Relaxed surfaces of Ti2NbBi (P42/mmc)

Miller indices refer to the conventional cell with roughly a = 5.3 Å, c = 5.5 Å. A slab's termination, or an adsorbate's site, needn't be the most stable one. Unless it was free, the lattice is the bulk crystal's, which may come from another functional.

A (001) slab (8 Bi, 8 Nb and 16 Ti atoms, net moment 12.7 μB), relaxed in r2SCAN:
32
Lattice="7.533 0 0 0 7.533 0 0 0 25.4237" pbc="T T F"
Nb 0 0 7.633
Bi 5.516 2.017 8.401
Bi 2.017 5.516 8.401
Ti 2.739 0.905 8.948
Ti 0.905 2.739 8.948
Ti 6.628 4.794 8.948
Ti 4.794 6.628 8.948
Nb 0 0 9.993
Nb 3.767 3.767 9.992
Ti 4.697 0.962 11.282
Ti 6.571 2.836 11.282
Ti 0.962 4.697 11.282
Ti 2.836 6.571 11.282
Bi 1.885 1.885 11.522
Bi 5.648 5.648 11.522
Nb 3.767 3.767 12.654
Nb 0 0 12.769
Bi 5.651 1.882 13.902
Bi 1.882 5.651 13.902
Ti 2.805 0.93 14.142
Ti 0.93 2.805 14.142
Ti 6.603 4.728 14.142
Ti 4.728 6.603 14.142
Nb 0 0 15.431
Nb 3.767 3.767 15.431
Ti 4.671 1.027 16.475
Ti 6.506 2.862 16.475
Ti 1.027 4.671 16.475
Ti 2.862 6.506 16.475
Bi 1.749 1.749 17.023
Bi 5.784 5.784 17.023
Nb 3.767 3.767 17.791

A (001) slab (8 Bi, 8 Nb and 16 Ti atoms, net moment 10.8 μB), relaxed in r2SCAN with the first 16 atoms held:
32
Lattice="7.533 0 0 0 7.533 0 0 0 24.0932" pbc="T T F"
Ti 2.818 0.949 10.051
Bi 5.65 1.883 10.051
Ti 0.949 2.818 10.051
Ti 6.584 4.715 10.051
Bi 1.883 5.65 10.051
Ti 4.715 6.584 10.051
Nb 0 0 11.381
Nb 3.767 3.767 11.381
Ti 4.715 0.949 12.712
Bi 1.883 1.883 12.712
Ti 6.584 2.818 12.712
Ti 0.949 4.715 12.712
Bi 5.65 5.65 12.712
Ti 2.818 6.584 12.712
Nb 0 0 14.042
Nb 3.767 3.767 14.042
Bi 1.883 1.883 7.21
Bi 5.65 5.65 7.218
Ti 4.668 0.906 7.634
Ti 6.632 2.86 7.634
Ti 0.906 4.668 7.634
Ti 2.86 6.632 7.634
Nb 0.005 0.005 8.609
Nb 3.762 3.762 8.609
Ti 6.689 4.611 15.065
Ti 4.611 6.689 15.065
Ti 2.735 1.032 15.267
Ti 1.032 2.735 15.267
Bi 5.65 1.883 15.648
Bi 1.883 5.65 15.648
Nb 4.58 4.58 16.534
Nb 6.719 6.719 16.534

A (112) slab (10 Bi, 10 Nb and 20 Ti atoms, net moment 4 μB), relaxed in r2SCAN:
40
Lattice="7.533 0 0 0 9.2233 0 0 0 24.5515" pbc="T T F"
Ti 4.516 2.558 7.706
Ti 6.784 7.17 7.706
Bi 1.737 1.343 7.76
Bi 2.03 5.955 7.76
Nb 7.264 3.613 8.008
Nb 4.035 8.225 8.008
Ti 6.384 0.743 8.643
Ti 4.916 5.355 8.643
Ti 2.849 3.758 9.597
Ti 0.917 8.37 9.597
Nb 3.767 0.7 9.961
Nb 0 5.312 9.961
Bi 5.627 3.032 10.287
Bi 5.672 7.644 10.287
Ti 0.891 2.3 10.526
Ti 2.876 6.911 10.526
Ti 6.639 0.724 11.737
Ti 4.661 5.336 11.737
Nb 3.647 2.297 12.276
Bi 1.883 4.603 12.276
Nb 0.12 6.909 12.276
Bi 1.883 9.215 12.276
Ti 6.639 3.871 12.814
Ti 4.661 8.482 12.814
Ti 0.891 2.295 14.026
Ti 2.876 6.907 14.026
Bi 5.627 1.562 14.264
Bi 5.672 6.174 14.264
Nb 3.767 3.895 14.59
Nb 0 8.506 14.59
Ti 2.849 0.836 14.954
Ti 0.917 5.448 14.954
Ti 6.384 3.851 15.908
Ti 4.916 8.463 15.908
Nb 7.264 0.982 16.543
Nb 4.035 5.593 16.543
Ti 4.516 2.037 16.845
Bi 1.737 3.252 16.791
Ti 6.784 6.648 16.845
Bi 2.03 7.864 16.791

A (101) slab (6 Bi, 6 Nb and 12 Ti atoms, net moment 5.1 μB), relaxed in r2SCAN with the first 8 atoms held:
24
Lattice="5.3267 0 0 0 7.5296 0 0 0 25.1332" pbc="T T F"
Bi 2.663 3.761 11.155
Bi 0 7.526 11.155
Nb 0 4.702 12.096
Ti 2.663 6.577 12.103
Ti 1.321 1.877 13.037
Ti 4.005 1.877 13.037
Ti 2.663 4.707 13.971
Nb 0 6.582 13.978
Bi 0 3.806 7.347
Bi 2.663 0.051 7.428
Nb 0 0.857 8.349
Ti 2.663 3.008 8.288
Ti 1.314 5.652 9.303
Ti 4.013 5.652 9.303
Nb 0 2.749 10.15
Ti 2.663 1.004 10.193
Bi 0 3.706 14.824
Bi 2.663 0.039 14.875
Ti 2.663 2.848 16.065
Nb 0 1.004 16.188
Ti 1.315 5.556 16.635
Ti 4.012 5.556 16.635
Nb 0 3.113 17.603
Ti 2.663 0.683 17.677

A (102) slab (20 Bi, 20 Nb and 40 Ti atoms, net moment 15.7 μB), relaxed in r2SCAN:
80
Lattice="5.3267 0 0 0 23.8172 0 0 0 26.6821" pbc="T T F"
Bi 2.663 23.608 7.321
Bi 0 3.437 8.249
Bi 0 15.305 8.193
Ti 2.663 4.893 8.34
Ti 2.663 16.714 8.327
Nb 0 0.203 8.561
Nb 0 12.159 8.717
Nb 0 6.398 8.827
Nb 0 18.235 8.805
Ti 1.309 21.445 8.82
Ti 4.018 21.445 8.82
Ti 1.242 9.603 8.923
Ti 4.085 9.603 8.923
Ti 2.663 2.28 9.066
Ti 2.663 14.19 9.177
Bi 2.663 7.226 9.896
Bi 2.663 19.084 9.855
Ti 2.663 11.789 10.284
Ti 2.663 23.729 10.33
Nb 0 1.682 10.758
Ti 1.305 4.744 10.784
Ti 4.022 4.744 10.784
Nb 0 13.641 10.8
Ti 1.309 16.616 10.779
Ti 4.018 16.616 10.779
Nb 0 7.796 11.001
Nb 0 19.659 10.965
Bi 0 22.595 11.09
Bi 0 10.74 11.214
Ti 2.663 9.529 11.715
Ti 2.663 21.4 11.671
Bi 2.663 2.358 12.029
Bi 2.663 14.239 12.095
Ti 2.663 7.144 12.844
Ti 2.663 19.05 12.816
Nb 0 2.997 13.155
Nb 0 14.904 13.23
Ti 1.367 -0.001 13.275
Ti 3.959 -0.001 13.275
Bi 0 5.95 13.341
Bi 0 17.859 13.341
Ti 1.367 11.901 13.407
Ti 3.959 11.901 13.407
Nb 0 8.903 13.527
Nb 0 20.813 13.452
Ti 2.663 4.756 13.838
Ti 2.663 16.667 13.866
Bi 2.663 21.478 14.587
Bi 2.663 9.542 14.654
Ti 2.663 2.371 14.967
Ti 2.663 14.317 15.012
Bi 0 1.16 15.468
Bi 0 13.122 15.592
Nb 0 4.104 15.682
Nb 0 16.059 15.717
Ti 1.305 7.156 15.898
Ti 4.022 7.156 15.898
Nb 0 10.218 15.924
Ti 1.309 19.102 15.903
Ti 4.018 19.102 15.903
Nb 0 22.076 15.882
Ti 2.663 0.111 16.398
Ti 2.663 11.988 16.352
Bi 2.663 4.674 16.786
Bi 2.663 16.634 16.827
Ti 2.663 21.527 17.506
Ti 2.663 9.62 17.616
Ti 1.242 2.297 17.759
Ti 4.085 2.297 17.759
Nb 0 5.502 17.855
Ti 1.309 14.272 17.862
Ti 4.018 14.272 17.862
Nb 0 17.482 17.877
Nb 0 23.558 17.965
Nb 0 11.697 18.121
Ti 2.663 7.006 18.342
Bi 0 8.463 18.433
Ti 2.663 19.003 18.355
Bi 0 20.412 18.489
Bi 2.663 12.11 19.361

A (111) slab (16 Bi, 16 Nb and 32 Ti atoms, net moment 12 μB), relaxed in r2SCAN:
64
Lattice="7.533 0 0 0 13.0397 0 0 0 27.0894" pbc="T T F"
Ti 1.257 0.494 7.694
Ti 0.791 10.707 7.709
Nb 3.453 11.74 7.728
Bi 1.893 3.357 8.142
Bi 5.542 9.6 8.054
Nb 3.691 0.919 9.038
Ti 6.498 2.602 9.031
Nb 0.263 7.527 9.036
Ti 6.617 12.516 8.985
Ti 2.912 6.278 9.062
Ti 2.644 9.327 9.106
Bi 5.75 5.403 9.493
Bi 1.802 11.984 10.04
Ti 0.897 1.717 10.449
Nb 7.509 9.681 10.387
Ti 4.641 11.387 10.4
Nb 3.866 3.208 10.453
Ti 1.058 4.989 10.479
Ti 4.66 8.073 10.471
Bi 5.657 1.018 11.312
Bi 1.888 7.648 11.416
Ti 6.656 3.785 11.892
Nb 3.833 5.431 11.857
Ti 6.618 6.974 11.907
Ti 2.841 0.655 12.075
Ti 2.83 10.305 12.148
Nb 7.424 11.905 12.151
Bi 5.63 9.685 12.738
Bi 1.931 3.336 12.806
Nb 0.094 1.17 13.512
Ti 4.707 2.729 13.47
Ti 4.668 12.401 13.52
Ti 0.94 5.947 13.62
Nb 3.86 7.506 13.578
Ti 0.902 9.314 13.57
Bi 5.698 5.34 14.284
Bi 1.863 12.031 14.352
Nb 3.657 9.811 14.939
Ti 6.597 11.41 14.941
Ti 6.608 8.021 15.014
Ti 2.851 1.702 15.183
Nb 0.066 3.245 15.232
Ti 2.889 4.891 15.197
Bi 5.654 1.028 15.673
Bi 1.89 7.658 15.777
Ti 0.894 0.603 16.618
Ti 4.824 3.687 16.611
Nb 0.099 5.468 16.637
Ti 4.663 6.959 16.641
Ti 0.874 10.329 16.689
Nb 3.742 12.034 16.702
Bi 5.568 9.732 17.049
Bi 1.984 3.273 17.596
Ti 6.679 2.398 18.028
Ti 6.411 12.389 17.983
Nb 4.03 1.149 18.053
Ti 2.732 6.074 18.058
Nb 7.457 7.757 18.052
Ti 2.851 9.199 18.105
Bi 5.659 5.319 18.947
Bi 1.776 12.115 19.036
Ti 5.024 8.182 19.396
Nb 7.22 9.975 19.361
Ti 4.558 11.009 19.381

A (201) slab (20 Bi, 20 Nb and 40 Ti atoms, net moment 21 μB), relaxed in r2SCAN:
80
Lattice="5.3267 0 0 0 23.8043 0 0 0 26.6886" pbc="T T F"
Bi 0 1.437 7.322
Bi 2.663 9.692 8.145
Bi 2.663 21.561 8.234
Nb 0 8.389 8.394
Nb 0 20.243 8.434
Ti 2.663 0.951 8.544
Ti 2.663 12.781 8.512
Ti 2.663 6.76 8.773
Ti 1.374 15.336 8.776
Ti 3.953 15.336 8.776
Ti 2.663 18.624 8.759
Ti 1.351 3.551 8.876
Ti 3.975 3.551 8.876
Nb 0 10.762 9.137
Nb 0 22.717 9.106
Bi 0 17.721 9.763
Bi 0 5.951 9.858
Nb 0 13.185 10.073
Nb 0 1.174 10.385
Ti 1.361 8.47 10.801
Ti 3.965 8.47 10.801
Ti 2.663 11.31 10.75
Ti 1.35 20.215 10.799
Ti 3.977 20.215 10.799
Ti 2.663 23.203 10.812
Ti 2.663 5.322 10.989
Ti 2.663 17.205 10.959
Bi 2.663 2.348 11.147
Bi 2.663 14.237 11.077
Nb 0 3.581 11.607
Nb 0 15.416 11.641
Bi 0 10.843 12.08
Bi 0 22.548 12.084
Nb 0 17.843 12.747
Nb 0 5.877 12.879
Ti 2.663 10.067 13.211
Ti 1.304 1.076 13.325
Ti 4.023 1.076 13.325
Bi 2.663 7.134 13.344
Bi 2.663 19.036 13.344
Ti 2.663 22.013 13.305
Ti 1.304 13.193 13.364
Ti 4.023 13.193 13.364
Ti 2.663 16.06 13.383
Ti 2.663 4.202 13.478
Nb 0 8.391 13.81
Nb 0 20.23 13.942
Bi 0 3.425 14.609
Bi 0 15.525 14.604
Nb 0 22.657 15.048
Nb 0 10.687 15.082
Bi 2.663 11.921 15.541
Bi 2.663 0.031 15.612
Ti 2.663 8.947 15.699
Ti 2.663 20.868 15.73
Ti 2.663 2.958 15.938
Ti 1.361 5.799 15.887
Ti 3.965 5.799 15.887
Ti 2.663 14.87 15.876
Ti 1.35 17.858 15.89
Ti 3.977 17.858 15.89
Nb 0 13.095 16.304
Nb 0 1.084 16.615
Bi 0 8.318 16.83
Bi 0 20.352 16.926
Nb 0 3.506 17.552
Nb 0 15.356 17.582
Ti 1.351 10.717 17.813
Ti 3.975 10.717 17.813
Ti 2.663 7.509 17.916
Ti 2.663 19.449 17.929
Ti 1.374 22.737 17.913
Ti 3.953 22.737 17.913
Ti 2.663 13.317 18.144
Ti 2.663 1.487 18.177
Nb 0 5.88 18.295
Nb 0 17.83 18.255
Bi 2.663 4.576 18.544
Bi 2.663 16.512 18.455
Bi 0 12.832 19.367

A (212) slab (24 Bi, 24 Nb and 48 Ti atoms, net moment 5.3 μB), relaxed in r2SCAN:
96
Lattice="11.9108 0 0 4.7643 14.2857 0 0 0 25.429" pbc="T T F"
Bi 9.53 0.876 7.385
Nb 2.426 6.529 7.693
Nb 4.891 13.607 7.681
Ti 2.369 0.93 8.107
Bi 8.122 5.214 8.18
Ti 4.74 7.989 8.177
Bi 10.508 12.267 8.214
Ti 11.081 4.993 8.44
Ti 4.864 5.223 8.386
Ti 13.453 12.329 8.384
Ti 7.359 12.383 8.393
Ti 11.946 1.929 8.895
Ti 14.306 9.004 8.96
Bi 7.165 9.509 9.044
Nb 7.2 0.629 9.138
Bi 4.778 2.386 9.082
Nb 2.195 4.344 9.062
Nb 9.672 7.873 9.233
Nb 4.74 11.485 9.205
Ti 9.488 2.831 9.655
Ti 11.843 9.873 9.724
Ti 12.432 6.77 9.954
Ti 8.837 13.882 10.049
Ti 14.882 13.88 10.002
Ti 6.387 6.683 10.076
Bi 3.446 6.706 10.346
Bi 5.905 13.941 10.324
Ti 7.14 3.579 10.517
Ti 9.516 10.645 10.56
Nb 9.51 5.876 10.792
Nb 4.708 9.315 10.794
Nb 11.892 12.987 10.816
Nb 2.376 2.253 10.917
Bi 11.871 4.011 11.038
Bi 14.254 11.159 11.012
Ti 7.14 11.494 11.293
Ti 4.738 4.338 11.372
Ti 7.784 8.338 11.745
Ti 5.347 1.187 11.782
Bi 8.284 1.196 11.807
Ti 11.207 1.259 11.879
Bi 10.698 8.309 11.944
Ti 13.61 8.393 11.872
Ti 4.734 12.26 12.246
Ti 2.35 5.054 12.321
Nb 9.416 3.732 12.644
Bi 7.152 5.57 12.718
Nb 11.819 10.889 12.652
Bi 9.523 12.695 12.711
Nb 2.495 0.247 12.785
Nb 4.856 7.376 12.777
Ti 14.325 13.211 13.108
Ti 11.941 6.005 13.183
Ti 12.614 2.721 13.55
Bi 5.978 9.956 13.485
Bi 3.627 2.783 13.622
Ti 6.563 2.793 13.647
Ti 14.976 9.872 13.557
Ti 8.891 9.927 13.684
Ti 9.535 6.771 14.136
Ti 11.937 13.927 14.057
Bi 2.421 7.107 14.417
Bi 4.804 14.254 14.391
Nb 9.535 1.727 14.512
Nb 4.783 5.279 14.613
Nb 11.967 8.951 14.635
Nb 7.165 12.389 14.637
Ti 4.771 0.401 14.912
Ti 7.159 7.62 14.869
Bi 10.77 4.324 15.105
Bi 13.229 11.559 15.083
Ti 1.793 4.385 15.427
Ti 7.838 4.384 15.38
Ti 10.288 11.582 15.353
Ti 4.243 11.496 15.475
Ti 4.832 8.392 15.705
Ti 2.423 1.149 15.774
Nb 11.935 6.78 16.224
Nb 7.003 10.392 16.196
Bi 7.132 1.594 16.347
Nb 4.71 3.35 16.291
Bi 9.51 8.756 16.385
Nb 14.48 13.921 16.367
Ti 11.876 2.05 16.534
Ti 14.28 9.261 16.469
Ti 3.222 5.937 17.045
Ti 9.316 5.882 17.036
Ti 11.811 13.042 17.043
Ti 5.595 13.272 16.989
Bi 6.167 5.999 17.215
Bi 8.553 13.051 17.249
Ti 9.542 3.049 17.322
Ti 11.936 10.276 17.252
Nb 11.784 4.658 17.748
Nb 14.249 11.736 17.736
Bi 2.38 3.104 18.044

A (221) slab (24 Bi, 24 Nb and 48 Ti atoms, net moment 15.6 μB), relaxed in r2SCAN:
96
Lattice="11.9021 0 0 -4.7678 14.2918 0 0 0 25.4458" pbc="T T F"
Bi 2.391 6.729 7.396
Ti -0.482 6.452 7.69
Ti -2.703 13.617 7.728
Nb 10.521 3.81 8.135
Bi 6.121 4.001 8.183
Nb 8.188 10.993 8.163
Bi 3.7 11.109 8.19
Ti 3.651 2.417 8.442
Ti 8.675 5.915 8.425
Ti 1.232 9.449 8.422
Ti 6.344 13.076 8.385
Nb 1.048 4.34 8.849
Nb -1.289 11.491 8.947
Bi 9.448 1.183 9.006
Bi 7.107 8.349 9.046
Ti 6.451 1.015 9.149
Ti 0.674 1.12 9.237
Ti 4.164 8.191 9.166
Ti -1.709 8.278 9.293
Nb 3.578 5.129 9.649
Nb 1.18 12.25 9.684
Ti 3.631 0.222 9.95
Ti 1.202 7.419 10.048
Ti 8.407 3.867 10.073
Ti 6.027 11.032 10.053
Bi -1.114 5.594 10.339
Bi -3.507 12.753 10.363
Nb 5.926 5.947 10.532
Nb 3.492 13.097 10.482
Ti 5.395 2.714 10.797
Ti 2.998 9.866 10.816
Ti -0.633 2.78 10.867
Ti -3.004 9.958 10.905
Bi 2.393 2.769 11.026
Bi 0.004 9.924 11.077
Nb 8.288 6.748 11.335
Nb 5.884 13.912 11.302
Ti 8.345 1.782 11.772
Ti 1.31 5.355 11.807
Bi 3.598 7.16 11.847
Ti 5.952 8.951 11.806
Bi 5.98 0.027 11.878
Ti -1.081 12.511 11.86
Nb 1.131 0.486 12.335
Nb -1.273 7.627 12.33
Ti 4.232 4.433 12.591
Ti 1.826 11.586 12.612
Bi 7.145 4.343 12.734
Bi 4.74 11.533 12.712
Ti 10.059 4.291 12.834
Ti 7.652 11.443 12.855
Nb 3.62 1.099 13.111
Nb 1.256 8.249 13.116
Bi 10.672 1.558 13.568
Ti 1.064 3.366 13.586
Ti 5.933 6.925 13.64
Bi 8.287 8.716 13.599
Ti -1.327 10.522 13.639
Ti 3.54 14.095 13.674
Nb 6.001 1.964 14.143
Nb 3.597 9.129 14.111
Bi -0.021 5.952 14.369
Bi -2.411 13.107 14.42
Ti 2.987 5.918 14.541
Ti 8.886 6.011 14.63
Ti 0.616 13.097 14.579
Ti 6.489 13.163 14.649
Nb 5.958 9.93 14.914
Nb 8.393 2.78 14.964
Bi 3.49 3.124 15.083
Bi 1.096 10.282 15.107
Ti 5.858 4.844 15.393
Ti -1.22 8.457 15.398
Ti 3.478 12.01 15.373
Ti 1.12 1.363 15.496
Nb -1.198 3.627 15.762
Nb 8.306 10.747 15.796
Ti 4.076 0.465 16.209
Ti 1.692 7.599 16.153
Ti 10.201 0.57 16.297
Ti 7.72 7.686 16.28
Bi 7.204 0.401 16.439
Bi 4.778 7.528 16.399
Nb 1.271 4.386 16.499
Nb -1.065 11.537 16.597
Ti -1.25 6.427 17.024
Ti 3.21 9.961 17.021
Ti -3.669 13.46 17.004
Ti 5.541 2.8 17.061
Bi 8.185 4.768 17.256
Nb 3.697 4.883 17.283
Bi 5.764 11.875 17.262
Nb 1.364 12.066 17.311
Ti 2.686 2.259 17.718
Ti 0.465 9.424 17.756
Bi -2.409 9.148 18.05
